Relaxed surfaces of CsSb4W20Ta14 (P4/mmm)

Miller indices refer to the conventional cell with roughly a = 4.6 Å, c = 35.8 Å. A slab's termination, or an adsorbate's site, needn't be the most stable one. Unless it was free, the lattice is the bulk crystal's, which may come from another functional.

A (001) slab (2 Cs, 8 Sb, 28 Ta and 40 W atoms), relaxed in r2SCAN:
78
Lattice="6.4679 0 0 0 6.4679 0 0 0 51.8701" pbc="T T F"
Cs 0 0 8.512
Sb 1.627 1.627 11.43
Sb 4.841 1.627 11.43
Sb 1.627 4.841 11.43
Sb 4.841 4.841 11.43
W 0 0 13.154
W 3.234 0 13.159
W 0 3.234 13.159
W 3.234 3.234 13.156
Ta 1.616 1.616 14.7
Ta 4.852 1.616 14.7
Ta 1.616 4.852 14.7
Ta 4.852 4.852 14.7
W 0 0 16.324
W 3.234 0 16.322
W 0 3.234 16.322
W 3.234 3.234 16.322
Ta 1.617 1.617 17.916
Ta 4.851 1.617 17.916
Ta 1.617 4.851 17.916
Ta 4.851 4.851 17.916
W 0 0 19.568
W 3.234 0 19.568
W 0 3.234 19.568
W 3.234 3.234 19.569
W 1.617 1.617 21.078
W 4.851 1.617 21.078
W 1.617 4.851 21.078
W 4.851 4.851 21.078
Ta 0 0 22.729
Ta 3.234 0 22.728
Ta 0 3.234 22.728
Ta 3.234 3.234 22.728
W 1.617 1.617 24.32
W 4.851 1.617 24.32
W 1.617 4.851 24.32
W 4.851 4.851 24.32
Ta 0 0 25.935
Ta 3.234 0 25.935
Ta 0 3.234 25.935
Ta 3.234 3.234 25.935
W 1.617 1.617 27.55
W 4.851 1.617 27.55
W 1.617 4.851 27.55
W 4.851 4.851 27.55
Ta 0 0 29.142
Ta 3.234 0 29.142
Ta 0 3.234 29.142
Ta 3.234 3.234 29.141
W 1.617 1.617 30.792
W 4.851 1.617 30.792
W 1.617 4.851 30.792
W 4.851 4.851 30.792
W 0 0 32.301
W 3.234 0 32.302
W 0 3.234 32.302
W 3.234 3.234 32.302
Ta 1.617 1.617 33.955
Ta 4.851 1.617 33.955
Ta 1.617 4.851 33.955
Ta 4.851 4.851 33.955
W 0 0 35.548
W 3.234 0 35.548
W 0 3.234 35.548
W 3.234 3.234 35.546
Ta 1.618 1.618 37.171
Ta 4.85 1.618 37.171
Ta 1.618 4.85 37.171
Ta 4.85 4.85 37.171
W 0 0 38.714
W 3.234 0 38.711
W 0 3.234 38.711
W 3.234 3.234 38.716
Sb 1.607 1.607 40.44
Sb 4.861 1.607 40.44
Sb 1.607 4.861 40.44
Sb 4.861 4.861 40.44
Cs 3.234 3.234 43.358

A (100) slab (3 Cs, 12 Sb, 42 Ta and 60 W atoms), relaxed in r2SCAN with the first 39 atoms held:
117
Lattice="4.5735 0 0 0 35.4901 0 0 0 27.8137" pbc="T T F"
Cs 0 0 12.763
Sb 2.287 3.23 12.763
W 0 4.96 12.763
Ta 2.287 6.508 12.763
W 0 8.13 12.763
Ta 2.287 9.725 12.763
W 0 11.379 12.763
W 2.287 12.888 12.763
Ta 0 14.538 12.763
W 2.287 16.129 12.763
Ta 0 17.745 12.763
W 2.287 19.361 12.763
Ta 0 20.952 12.763
W 2.287 22.602 12.763
W 0 24.111 12.763
Ta 2.287 25.765 12.763
W 0 27.36 12.763
Ta 2.287 28.982 12.763
W 0 30.53 12.763
Sb 2.287 32.26 12.763
Sb 0 3.23 15.05
W 2.287 4.965 15.05
Ta 0 6.508 15.05
W 2.287 8.129 15.05
Ta 0 9.725 15.05
W 2.287 11.378 15.05
W 0 12.888 15.05
Ta 2.287 14.537 15.05
W 0 16.129 15.05
Ta 2.287 17.745 15.05
W 0 19.361 15.05
Ta 2.287 20.953 15.05
W 0 22.602 15.05
W 2.287 24.112 15.05
Ta 0 25.765 15.05
W 2.287 27.361 15.05
Ta 0 28.982 15.05
W 2.287 30.525 15.05
Sb 0 32.26 15.05
Sb 2.287 4.059 7.346
Sb 2.287 31.431 7.346
Cs 0 0 7.843
W 0 5.301 8.209
Ta 2.287 6.795 8.18
Ta 2.287 9.882 8.232
Ta 0 14.582 8.235
W 2.287 16.146 8.238
Ta 0 17.745 8.244
W 2.287 19.344 8.238
Ta 0 20.908 8.235
Ta 2.287 25.608 8.232
Ta 2.287 28.695 8.18
W 0 30.189 8.209
W 0 8.278 8.258
W 0 11.484 8.312
W 2.287 12.937 8.305
W 2.287 22.553 8.305
W 0 24.006 8.312
W 0 27.212 8.258
Sb 0 3.351 10.286
W 2.287 5.012 10.317
W 2.287 30.478 10.317
Sb 0 32.14 10.286
Ta 0 6.597 10.481
W 2.287 8.221 10.488
Ta 0 9.781 10.5
W 2.287 11.417 10.505
W 0 12.934 10.495
Ta 2.287 14.567 10.49
W 0 16.142 10.473
Ta 2.287 17.745 10.481
W 0 19.349 10.473
Ta 2.287 20.923 10.49
W 0 22.556 10.495
W 2.287 24.073 10.505
Ta 0 25.709 10.5
W 2.287 27.269 10.488
Ta 0 28.893 10.481
Ta 2.287 6.609 17.335
W 0 8.234 17.322
Ta 2.287 9.791 17.312
W 0 11.426 17.308
W 2.287 12.94 17.318
Ta 0 14.571 17.323
W 2.287 16.144 17.34
Ta 0 17.745 17.333
W 2.287 19.346 17.34
Ta 0 20.919 17.323
W 2.287 22.55 17.318
W 0 24.065 17.308
Ta 2.287 25.699 17.312
W 0 27.256 17.322
Ta 2.287 28.881 17.335
Sb 2.287 3.38 17.545
W 0 5.027 17.492
W 0 30.463 17.492
Sb 2.287 32.11 17.545
Cs 0 0 18.195
W 2.287 11.497 19.502
W 0 12.95 19.51
W 0 22.54 19.51
W 2.287 23.993 19.502
W 2.287 5.336 19.62
Ta 0 6.832 19.625
W 2.287 8.31 19.56
Ta 0 9.905 19.582
Ta 2.287 14.589 19.58
W 0 16.15 19.577
Ta 2.287 17.745 19.572
W 0 19.34 19.577
Ta 2.287 20.901 19.58
Ta 0 25.585 19.582
W 2.287 27.18 19.56
Ta 0 28.658 19.625
W 2.287 30.154 19.62
Sb 0 4.132 20.494
Sb 0 31.358 20.494

A (101) slab (3 Cs, 12 Sb, 42 Ta and 60 W atoms), relaxed in r2SCAN with the first 57 atoms held:
117
Lattice="4.5735 0 0 0 35.7836 0 0 0 31.4303" pbc="T T F"
W 2.287 18.618 12.52
Sb 0 2.327 12.726
Ta 0 20.196 12.723
W 2.287 4.047 12.948
W 2.287 21.832 12.934
Ta 0 5.578 13.145
W 0 23.329 13.127
Ta 2.287 24.969 13.338
W 2.287 7.185 13.352
W 0 26.551 13.542
Ta 0 8.768 13.556
Ta 2.287 28.16 13.749
W 2.287 10.408 13.767
W 0 29.695 13.947
W 0 11.905 13.96
Ta 2.287 13.541 14.171
Sb 2.287 31.411 14.168
W 0 15.12 14.375
Ta 2.287 16.723 14.581
Cs 0 34.614 14.581
W 0 18.325 14.788
Sb 2.287 2.034 14.994
Ta 2.287 19.904 14.991
W 0 3.75 15.215
W 0 21.54 15.202
Ta 2.287 5.285 15.413
W 2.287 23.037 15.395
W 0 6.895 15.62
Ta 0 24.677 15.606
Ta 2.287 8.476 15.824
W 2.287 26.26 15.81
W 0 10.117 16.035
Ta 0 27.868 16.017
W 2.287 11.613 16.228
W 2.287 29.398 16.215
Ta 0 13.249 16.439
Sb 0 31.119 16.436
W 2.287 14.828 16.643
Ta 0 16.43 16.849
W 2.287 18.033 17.056
Sb 0 1.742 17.262
Ta 0 19.611 17.259
W 2.287 3.463 17.484
W 2.287 21.248 17.47
Ta 0 4.993 17.681
W 0 22.744 17.663
W 2.287 6.601 17.888
Ta 2.287 24.385 17.874
Ta 0 8.184 18.092
W 0 25.966 18.078
W 2.287 9.824 18.303
Ta 2.287 27.575 18.285
W 0 11.321 18.496
W 0 29.111 18.483
Ta 2.287 12.957 18.707
Sb 2.287 30.826 18.704
W 0 14.536 18.911
Sb 0 3.936 7.438
W 2.287 5.03 8.461
Ta 0 6.51 8.638
W 2.287 7.963 8.898
Cs 0 0.266 8.986
Ta 0 9.549 9.081
W 2.287 11.117 9.367
W 0 12.557 9.546
Ta 2.287 14.195 9.687
W 0 15.742 9.895
Ta 2.287 17.33 10.105
Sb 2.287 2.852 10.296
W 0 18.921 10.303
W 0 4.461 10.529
Ta 2.287 20.482 10.505
W 0 22.119 10.769
Ta 2.287 5.993 10.89
W 2.287 23.573 10.962
W 0 7.595 11.108
Ta 0 25.197 11.105
Sb 0 31.121 11.1
Ta 2.287 9.136 11.32
W 2.287 26.794 11.338
W 0 10.754 11.534
Ta 0 28.296 11.48
W 2.287 12.258 11.718
W 2.287 29.805 11.75
Ta 0 13.876 11.923
W 2.287 15.44 12.106
Ta 0 17.032 12.319
Ta 2.287 16.121 19.111
W 0 17.712 19.324
Ta 2.287 19.276 19.507
W 0 3.348 19.678
W 0 20.894 19.711
Cs 0 34.249 19.734
W 2.287 22.397 19.894
Ta 2.287 4.852 19.953
W 0 6.356 20.092
Ta 0 24.017 20.107
Sb 2.287 2.016 20.311
Ta 2.287 7.953 20.327
W 2.287 25.561 20.316
W 0 9.581 20.468
Ta 0 27.173 20.546
W 2.287 11.033 20.661
Ta 0 12.669 20.927
W 2.287 28.71 20.893
W 2.287 14.23 21.126
Sb 0 30.314 21.193
Ta 0 15.82 21.324
W 2.287 17.409 21.536
Ta 0 18.957 21.742
W 2.287 20.594 21.884
W 0 22.037 22.062
Ta 2.287 23.6 22.345
W 0 25.18 22.528
Ta 2.287 26.634 22.779
W 0 28.112 22.992
Sb 2.287 29.167 24.025

A (101) slab (5 Cs, 20 Sb, 70 Ta and 100 W atoms), relaxed in r2SCAN with the first 57 atoms held:
195
Lattice="4.5735 0 0 0 35.7836 0 0 0 40.5022" pbc="T T F"
W 2.287 18.033 17.056
Sb 0 1.742 17.262
Ta 0 19.611 17.259
W 2.287 3.463 17.484
W 2.287 21.248 17.47
Ta 0 4.993 17.681
W 0 22.744 17.663
W 2.287 6.601 17.888
Ta 2.287 24.385 17.874
Ta 0 8.184 18.092
W 0 25.966 18.078
W 2.287 9.824 18.303
Ta 2.287 27.575 18.285
W 0 11.321 18.496
W 0 29.111 18.483
Ta 2.287 12.957 18.707
Sb 2.287 30.826 18.704
W 0 14.536 18.911
Ta 2.287 16.138 19.117
Cs 0 34.03 19.117
W 0 17.741 19.324
Sb 2.287 1.45 19.53
Ta 2.287 19.319 19.527
W 0 20.956 19.738
W 0 3.165 19.751
Ta 2.287 4.701 19.949
W 2.287 22.453 19.931
Ta 0 24.092 20.142
W 0 6.31 20.156
W 2.287 25.675 20.346
Ta 2.287 7.892 20.36
W 0 9.532 20.571
Ta 0 27.283 20.553
W 2.287 11.029 20.764
W 2.287 28.814 20.751
Ta 0 12.665 20.975
Sb 0 30.534 20.972
W 2.287 14.243 21.179
Ta 0 15.846 21.385
W 2.287 17.448 21.592
Sb 0 1.158 21.798
Ta 0 19.027 21.795
W 2.287 2.878 22.02
W 2.287 20.663 22.006
Ta 0 4.409 22.217
W 0 22.16 22.199
W 2.287 6.016 22.424
Ta 2.287 23.8 22.41
Ta 0 7.599 22.628
W 0 25.382 22.614
W 2.287 9.239 22.839
Ta 2.287 26.991 22.821
W 0 10.736 23.032
W 0 28.526 23.019
Ta 2.287 12.372 23.243
Sb 2.287 30.242 23.24
W 0 13.951 23.447
Sb 0 4.154 7.26
W 2.287 5.193 8.349
Cs 0 0.542 8.534
Ta 0 6.658 8.577
W 2.287 8.086 8.892
Ta 0 9.645 9.107
W 2.287 11.181 9.416
W 0 12.606 9.599
Ta 2.287 14.219 9.728
W 0 15.748 9.925
Sb 2.287 2.963 10.099
Ta 2.287 17.318 10.125
W 0 18.888 10.32
W 0 4.573 10.377
Ta 2.287 20.424 10.513
Ta 2.287 6.084 10.82
W 0 22.026 10.795
Sb 0 30.837 10.775
W 2.287 23.456 10.986
W 0 7.67 11.098
Ta 0 25.03 11.091
W 2.287 26.6 11.295
Ta 2.287 9.194 11.358
Ta 0 28.063 11.374
W 2.287 29.54 11.529
W 0 10.799 11.591
W 2.287 12.295 11.781
Ta 0 13.9 11.98
W 2.287 15.452 12.151
Ta 0 17.027 12.354
Sb 0 2.486 12.499
W 2.287 18.605 12.546
W 2.287 4.089 12.78
Ta 0 20.153 12.763
W 2.287 21.759 12.978
Ta 0 5.617 13.064
W 0 23.256 13.178
W 2.287 7.231 13.349
Ta 2.287 24.873 13.373
W 0 26.416 13.528
Ta 0 8.799 13.594
Ta 2.287 28.031 13.684
W 0 29.611 13.666
W 2.287 10.444 13.83
Sb 2.287 31.249 13.792
W 0 11.942 14.025
Ta 2.287 13.571 14.234
Cs 0 34.562 14.18
W 0 15.141 14.423
Ta 2.287 16.728 14.617
W 0 18.317 14.816
Sb 2.287 2.089 14.896
Ta 2.287 19.886 15.022
W 0 3.751 15.143
W 0 21.514 15.233
Ta 2.287 5.27 15.367
W 2.287 23.012 15.428
W 0 6.884 15.608
Ta 0 24.661 15.63
Ta 2.287 8.463 15.834
W 2.287 26.239 15.811
Ta 0 27.872 15.97
W 0 10.116 16.06
W 2.287 29.422 16.116
W 2.287 11.618 16.258
Sb 0 31.022 16.273
Ta 0 13.256 16.469
W 2.287 14.837 16.67
Ta 0 16.435 16.871
Ta 2.287 15.549 23.632
W 0 17.148 23.833
Cs 0 33.484 23.884
Ta 2.287 18.729 24.032
Sb 2.287 0.959 24.217
W 0 20.368 24.244
W 0 2.56 24.382
W 2.287 21.871 24.442
Ta 2.287 4.109 24.53
W 0 5.742 24.691
Ta 0 23.526 24.668
Ta 2.287 7.32 24.872
W 2.287 25.108 24.897
W 0 8.969 25.075
Ta 0 26.721 25.138
W 2.287 10.467 25.271
W 2.287 28.237 25.362
Ta 0 12.096 25.481
Sb 0 29.897 25.627
W 2.287 13.666 25.687
Ta 0 15.255 25.886
W 2.287 16.844 26.079
Ta 0 18.415 26.268
W 2.287 20.047 26.477
Sb 0 0.703 26.68
W 0 21.546 26.671
W 2.287 2.355 26.83
Ta 0 3.941 26.812
Ta 2.287 23.194 26.906
W 2.287 5.553 26.974
Ta 0 7.1 27.13
W 0 24.766 27.155
W 2.287 8.718 27.325
Ta 2.287 26.38 27.441
W 0 10.217 27.525
Ta 2.287 11.825 27.739
W 0 27.913 27.728
W 0 13.376 27.957
Sb 2.287 29.518 28.015
Ta 2.287 14.956 28.148
W 0 16.533 28.35
Ta 2.287 18.088 28.521
W 0 19.695 28.718
W 0 2.409 28.946
W 2.287 21.191 28.907
Cs 0 33.013 29
Ta 2.287 3.885 29.125
Ta 0 22.801 29.141
W 0 5.356 29.199
Ta 2.287 6.933 29.407
W 2.287 24.33 29.4
W 0 8.515 29.514
Sb 2.287 1.089 29.689
W 2.287 9.946 29.704
Ta 0 25.927 29.689
Ta 0 11.553 29.988
W 2.287 27.446 30.115
W 2.287 13.092 30.18
Ta 0 14.664 30.375
Sb 0 29.055 30.468
W 2.287 16.237 30.575
Ta 0 17.768 30.77
W 2.287 19.383 30.9
W 0 20.814 31.082
Ta 2.287 22.348 31.387
W 0 23.904 31.607
Ta 2.287 25.336 31.912
W 0 26.8 32.174
Sb 2.287 27.815 33.257

A (201) slab (5 Cs, 20 Sb, 70 Ta and 100 W atoms), relaxed in r2SCAN with the first 72 atoms held:
195
Lattice="4.5735 0 0 0 71.1274 0 0 0 27.5824" pbc="T T F"
W 0 19.174 11.717
W 2.287 54.737 11.717
Ta 2.287 20.762 11.819
Ta 0 56.326 11.819
W 0 22.408 11.925
W 2.287 57.972 11.925
W 2.287 23.915 12.022
W 0 59.478 12.022
Ta 0 25.565 12.129
Ta 2.287 61.128 12.129
W 2.287 27.158 12.231
W 0 62.72 12.231
Ta 0 28.775 12.336
Ta 2.287 64.339 12.336
W 2.287 30.315 12.435
W 0 65.884 12.435
Sb 0 32.046 12.546
Sb 2.287 67.61 12.546
Cs 0 70.833 12.754
Sb 2.287 2.929 12.962
Sb 0 38.493 12.962
W 0 4.655 13.073
W 2.287 40.224 13.073
Ta 2.287 6.2 13.172
Ta 0 41.764 13.172
W 0 7.819 13.277
W 2.287 43.382 13.277
Ta 2.287 9.411 13.379
Ta 0 44.974 13.379
W 0 11.061 13.486
W 2.287 46.624 13.486
W 2.287 12.567 13.583
W 0 48.131 13.583
Ta 0 14.214 13.689
Ta 2.287 49.777 13.689
W 2.287 15.802 13.791
W 0 51.365 13.791
Ta 0 17.414 13.895
Ta 2.287 52.978 13.895
W 2.287 19.027 13.999
W 0 54.59 13.999
Ta 0 20.615 14.101
Ta 2.287 56.179 14.101
W 2.287 22.261 14.207
W 0 57.825 14.207
W 0 23.767 14.304
W 2.287 59.332 14.304
Ta 2.287 25.418 14.411
Ta 0 60.981 14.411
W 0 27.009 14.513
W 2.287 62.574 14.513
Ta 2.287 28.628 14.618
Ta 0 64.192 14.618
W 0 30.173 14.717
W 2.287 65.732 14.717
Sb 2.287 31.899 14.828
Sb 0 67.463 14.828
Cs 0 35.123 15.036
Sb 0 2.782 15.244
Sb 2.287 38.346 15.244
W 2.287 4.513 15.355
W 0 40.072 15.355
Ta 0 6.053 15.454
Ta 2.287 41.617 15.454
W 2.287 7.671 15.559
W 0 43.236 15.559
Ta 0 9.264 15.661
Ta 2.287 44.827 15.661
W 2.287 10.914 15.768
W 0 46.478 15.768
W 0 12.42 15.865
W 2.287 47.984 15.865
Cs 0 1.234 7.424
Sb 2.287 4.227 7.537
Sb 0 39.758 7.584
W 0 5.373 8.537
W 2.287 40.896 8.536
Ta 2.287 6.854 8.61
Ta 0 42.392 8.632
W 0 8.307 8.793
W 2.287 43.863 8.795
Ta 2.287 9.909 8.861
Ta 0 45.46 8.868
W 0 11.49 9.051
W 2.287 12.934 9.138
W 2.287 47.044 9.052
W 0 48.492 9.138
Ta 0 14.58 9.173
Ta 2.287 50.139 9.175
W 2.287 16.133 9.277
W 0 51.696 9.277
Ta 0 17.732 9.391
Ta 2.287 53.294 9.391
W 2.287 19.332 9.482
Sb 2.287 31.579 9.533
W 0 54.894 9.482
Sb 0 67.121 9.516
Ta 0 20.9 9.583
Ta 2.287 56.461 9.583
W 2.287 22.552 9.747
W 0 58.113 9.746
W 0 24.01 9.841
W 2.287 59.572 9.841
Ta 2.287 25.642 9.883
Ta 0 61.202 9.883
W 0 27.253 10.019
Cs 0 35.33 9.983
W 2.287 62.812 10.018
Ta 2.287 28.765 10.061
Ta 0 64.32 10.065
W 0 30.289 10.24
W 2.287 65.847 10.236
Sb 0 3.273 10.511
Sb 2.287 38.799 10.477
W 2.287 4.899 10.592
W 0 40.437 10.633
Ta 0 6.46 10.9
Ta 2.287 42.011 10.897
W 2.287 8.079 11.014
W 0 43.635 11.019
Ta 0 9.628 11.129
Ta 2.287 45.187 11.129
W 2.287 11.258 11.238
W 0 46.819 11.238
W 0 12.771 11.325
W 2.287 48.332 11.326
Ta 2.287 14.401 11.427
Ta 0 49.962 11.426
W 0 15.975 11.51
W 2.287 51.537 11.51
Ta 2.287 17.578 11.621
Ta 0 53.14 11.62
Ta 2.287 14.064 15.961
Ta 0 49.629 15.962
W 0 15.64 16.074
W 2.287 51.207 16.074
Ta 2.287 17.246 16.169
Ta 0 52.812 16.17
W 0 18.848 16.28
W 2.287 54.416 16.28
Ta 2.287 20.423 16.363
Ta 0 55.991 16.363
W 0 22.052 16.463
W 2.287 57.623 16.464
W 2.287 23.564 16.551
W 0 59.135 16.552
Ta 0 25.195 16.661
Ta 2.287 60.768 16.661
W 2.287 26.745 16.771
W 0 62.32 16.771
Ta 0 28.373 16.904
Ta 2.287 63.945 16.893
W 2.287 29.932 17.153
W 0 65.519 17.156
Sb 2.287 67.157 17.313
Sb 0 31.528 17.355
W 0 4.54 17.549
W 2.287 40.109 17.552
Ta 2.287 6.063 17.727
Ta 0 41.645 17.721
W 0 7.575 17.771
W 2.287 43.153 17.773
Cs 0 70.628 17.813
Ta 2.287 9.185 17.906
W 0 10.818 17.949
Ta 0 44.76 17.907
W 2.287 46.385 17.949
W 2.287 12.276 18.041
W 0 47.845 18.042
Ta 0 13.925 18.209
Ta 2.287 49.493 18.208
Sb 2.287 3.248 18.256
W 2.287 15.491 18.306
Sb 0 38.858 18.28
W 0 51.059 18.306
Ta 0 17.087 18.4
Ta 2.287 52.658 18.399
W 2.287 18.684 18.513
W 0 54.255 18.512
Ta 0 20.24 18.613
Ta 2.287 55.814 18.613
W 2.287 21.884 18.652
W 0 23.334 18.737
W 0 57.462 18.651
W 2.287 58.91 18.737
Ta 2.287 24.909 18.926
Ta 0 60.495 18.922
W 0 26.496 19.002
W 2.287 62.092 18.995
Ta 2.287 27.961 19.164
Ta 0 63.563 19.158
W 0 29.444 19.291
W 2.287 65.059 19.254
Sb 0 66.197 20.206
Sb 2.287 30.565 20.252

A (201) slab (5 Cs, 20 Sb, 70 Ta and 100 W atoms), relaxed in r2SCAN with the first 79 atoms held:
195
Lattice="4.5735 0 0 0 71.1274 0 0 0 29.6567" pbc="T T F"
Cs 0 70.833 12.546
Sb 2.287 2.929 12.754
Sb 0 38.493 12.754
W 0 4.655 12.865
W 2.287 40.224 12.866
Ta 2.287 6.2 12.965
Ta 0 41.764 12.965
W 0 7.819 13.069
W 2.287 43.382 13.069
Ta 2.287 9.411 13.172
Ta 0 44.974 13.172
W 0 11.061 13.278
W 2.287 46.624 13.278
W 2.287 12.567 13.375
W 0 48.131 13.375
Ta 0 14.214 13.481
Ta 2.287 49.777 13.481
W 2.287 15.802 13.583
W 0 51.365 13.583
Ta 0 17.414 13.687
Ta 2.287 52.978 13.687
W 2.287 19.027 13.791
W 0 54.59 13.791
Ta 0 20.615 13.894
Ta 2.287 56.179 13.894
W 2.287 22.261 14
W 0 57.825 14
W 0 23.767 14.097
W 2.287 59.332 14.097
Ta 2.287 25.418 14.203
Ta 0 60.981 14.203
W 0 27.009 14.306
W 2.287 62.574 14.306
Ta 2.287 28.628 14.41
Ta 0 64.192 14.41
W 0 30.173 14.509
W 2.287 65.732 14.509
Sb 2.287 31.899 14.621
Sb 0 67.463 14.621
Cs 0 35.123 14.828
Sb 0 2.782 15.036
Sb 2.287 38.346 15.036
W 2.287 4.513 15.148
W 0 40.072 15.147
Ta 0 6.053 15.247
Ta 2.287 41.617 15.247
W 2.287 7.671 15.351
W 0 43.236 15.351
Ta 0 9.264 15.454
Ta 2.287 44.827 15.454
W 2.287 10.914 15.56
W 0 46.478 15.56
W 0 12.42 15.657
W 2.287 47.984 15.657
Ta 2.287 14.066 15.763
Ta 0 49.63 15.763
W 0 15.655 15.865
W 2.287 51.218 15.865
Ta 2.287 17.267 15.969
Ta 0 52.831 15.969
W 0 18.88 16.073
W 2.287 54.443 16.073
Ta 2.287 20.468 16.176
Ta 0 56.032 16.176
W 0 22.114 16.282
W 2.287 57.678 16.282
W 2.287 23.621 16.379
W 0 59.184 16.379
Ta 0 25.271 16.485
Ta 2.287 60.834 16.485
W 2.287 26.863 16.588
W 0 62.426 16.588
Ta 0 28.481 16.692
Ta 2.287 64.045 16.692
W 2.287 30.021 16.791
W 0 65.59 16.791
Sb 0 31.752 16.903
Sb 2.287 67.316 16.903
Cs 0 70.539 17.11
Sb 2.287 4.243 7.335
W 0 5.361 8.3
Ta 2.287 6.848 8.419
W 0 8.316 8.576
Ta 2.287 9.901 8.659
W 0 11.477 8.842
W 2.287 12.928 8.927
Ta 0 14.566 8.964
W 2.287 16.122 9.068
Sb 2.287 31.38 9.134
Ta 0 17.714 9.174
W 2.287 19.305 9.273
Ta 0 20.863 9.369
W 2.287 22.496 9.546
W 0 23.944 9.647
Ta 2.287 25.542 9.669
W 0 27.137 9.797
Ta 2.287 28.618 9.82
Cs 0 36.013 9.822
Sb 2.287 39.344 9.817
W 0 30.107 9.927
Sb 0 3.282 10.235
W 2.287 4.896 10.439
Ta 0 6.453 10.683
W 0 40.539 10.694
Ta 2.287 42.067 10.7
W 2.287 8.077 10.81
Ta 0 9.63 10.919
W 0 43.576 10.862
Ta 2.287 45.175 10.942
W 2.287 11.26 11.029
W 0 12.772 11.116
W 0 46.811 11.112
Ta 2.287 14.397 11.216
W 2.287 48.272 11.206
W 0 15.969 11.3
Ta 0 49.937 11.251
Ta 2.287 17.565 11.41
W 2.287 51.512 11.358
W 0 19.163 11.505
Ta 0 53.12 11.474
Ta 2.287 20.733 11.624
W 2.287 54.731 11.565
Sb 2.287 66.995 11.611
W 0 22.36 11.733
Ta 0 56.306 11.662
W 2.287 23.872 11.841
W 2.287 57.963 11.831
Ta 0 25.504 11.942
W 0 59.426 11.925
W 2.287 27.06 12.03
Ta 2.287 61.068 11.967
Ta 0 28.684 12.124
W 2.287 30.271 12.067
Sb 0 31.928 12.116
W 0 62.663 12.093
Ta 2.287 64.183 12.13
W 0 65.709 12.319
W 2.287 40.106 17.345
Ta 2.287 6.009 17.536
Ta 0 41.632 17.527
Sb 2.287 2.781 17.552
W 0 4.423 17.583
W 0 7.633 17.624
W 2.287 43.149 17.566
Ta 2.287 9.187 17.715
Ta 0 44.743 17.689
W 2.287 46.383 17.732
W 0 10.817 17.816
W 0 47.847 17.827
W 2.287 12.328 17.924
Ta 0 13.954 18.032
Ta 2.287 49.502 17.994
Sb 0 38.832 18.07
W 0 51.078 18.091
W 2.287 15.522 18.151
Ta 0 17.12 18.247
Ta 2.287 52.687 18.183
W 0 54.296 18.299
W 2.287 18.716 18.357
Ta 0 20.287 18.44
Ta 2.287 55.871 18.405
W 2.287 21.913 18.541
W 0 57.533 18.451
W 2.287 58.998 18.544
W 0 23.424 18.629
Ta 2.287 25.052 18.739
Ta 0 60.625 18.713
W 2.287 62.221 18.794
W 0 26.602 18.852
Ta 0 63.729 18.946
Ta 2.287 28.215 18.968
W 2.287 65.273 18.964
W 0 29.769 19.233
Sb 2.287 31.387 19.357
W 2.287 4.598 19.742
Ta 0 6.092 19.833
Sb 0 66.425 19.847
W 2.287 7.571 19.864
Ta 0 9.158 19.989
W 2.287 10.748 20.011
W 0 12.198 20.113
Ta 2.287 13.828 20.287
W 0 15.385 20.385
Sb 0 3.356 20.548
Ta 2.287 16.976 20.484
Cs 0 34.041 20.515
W 0 18.565 20.589
Ta 2.287 20.12 20.694
W 0 21.758 20.729
W 2.287 23.206 20.816
Ta 0 24.787 21.001
W 2.287 26.379 21.082
Ta 0 27.846 21.25
W 2.287 29.334 21.33
Sb 0 30.491 22.281

A (101) slab (3 Cs, 12 Sb, 42 Ta and 60 W atoms), relaxed in r2SCAN with the first 41 atoms held:
117
Lattice="4.5735 0 0 0 35.7836 0 0 0 29.7814" pbc="T T F"
W 2.287 15.412 12.519
Ta 0 17.015 12.726
W 2.287 18.618 12.932
Sb 0 2.327 13.139
Ta 0 20.196 13.136
W 2.287 21.832 13.347
W 2.287 4.047 13.361
W 0 23.329 13.54
Ta 0 5.578 13.558
W 2.287 7.185 13.765
Ta 2.287 24.969 13.751
Ta 0 8.768 13.969
W 0 26.551 13.955
W 2.287 10.408 14.18
Ta 2.287 28.16 14.162
W 0 11.905 14.373
W 0 29.695 14.36
Ta 2.287 13.541 14.584
Sb 2.287 31.411 14.581
W 0 15.12 14.787
Ta 2.287 16.723 14.994
Cs 0 34.614 14.994
W 0 18.325 15.2
Sb 2.287 2.034 15.407
Ta 2.287 19.904 15.404
W 0 3.75 15.628
W 0 21.54 15.615
Ta 2.287 5.285 15.826
W 2.287 23.037 15.808
W 0 6.895 16.033
Ta 0 24.677 16.019
Ta 2.287 8.476 16.237
W 2.287 26.26 16.223
W 0 10.117 16.448
Ta 0 27.868 16.43
W 2.287 11.613 16.641
W 2.287 29.398 16.627
Sb 0 31.119 16.849
Ta 0 13.249 16.852
W 2.287 14.828 17.055
Ta 0 16.43 17.262
Sb 0 3.892 7.861
Ta 0 17.722 8.419
W 2.287 19.269 8.513
Ta 0 20.77 8.682
W 2.287 4.968 8.887
W 2.287 22.419 8.934
Ta 0 6.456 9.065
W 0 23.838 9.123
Sb 2.287 31.296 9.098
Ta 2.287 25.425 9.238
W 2.287 7.92 9.32
Ta 0 9.504 9.495
W 0 27.009 9.466
Ta 2.287 28.484 9.583
W 2.287 11.069 9.782
W 0 29.952 9.795
W 0 12.508 9.944
Cs 0 35.18 9.913
Ta 2.287 14.127 10.064
W 0 15.659 10.263
Ta 2.287 17.255 10.411
Sb 2.287 2.762 10.692
W 0 18.891 10.691
W 0 4.407 10.946
Ta 2.287 20.468 10.89
W 0 22.095 11.099
Ta 2.287 5.96 11.308
W 2.287 23.596 11.302
W 0 7.569 11.526
Ta 0 25.22 11.505
Ta 2.287 9.109 11.736
W 2.287 26.765 11.689
W 0 10.731 11.947
Ta 0 28.376 11.889
W 2.287 29.963 11.932
W 2.287 12.233 12.13
Sb 0 31.612 12.106
Ta 0 13.856 12.326
W 2.287 18.027 17.472
Ta 0 19.591 17.655
Sb 0 1.828 17.872
W 2.287 21.212 17.856
W 0 22.714 18.042
W 2.287 3.479 18.06
Ta 0 5.066 18.099
W 2.287 6.677 18.301
Ta 2.287 24.332 18.252
Ta 0 8.228 18.479
W 0 25.876 18.462
W 2.287 9.848 18.688
Ta 2.287 27.484 18.681
W 0 11.358 18.891
W 0 29.034 19.037
Ta 2.287 12.975 19.061
Sb 2.287 30.677 19.3
W 0 14.59 19.458
Ta 2.287 16.209 19.497
W 0 17.762 19.71
Ta 2.287 19.307 19.896
W 0 20.931 20.03
Cs 0 33.991 20.074
W 0 3.48 20.188
W 2.287 22.369 20.207
Ta 2.287 4.956 20.405
W 0 6.434 20.513
Ta 0 23.943 20.489
Ta 2.287 8.012 20.747
W 2.287 25.528 20.67
Sb 2.287 2.149 20.899
W 0 9.585 20.857
Ta 0 26.986 20.926
W 2.287 11.058 21.037
W 2.287 28.472 21.104
Ta 0 12.585 21.317
W 2.287 14.126 21.297
Sb 0 29.554 22.129
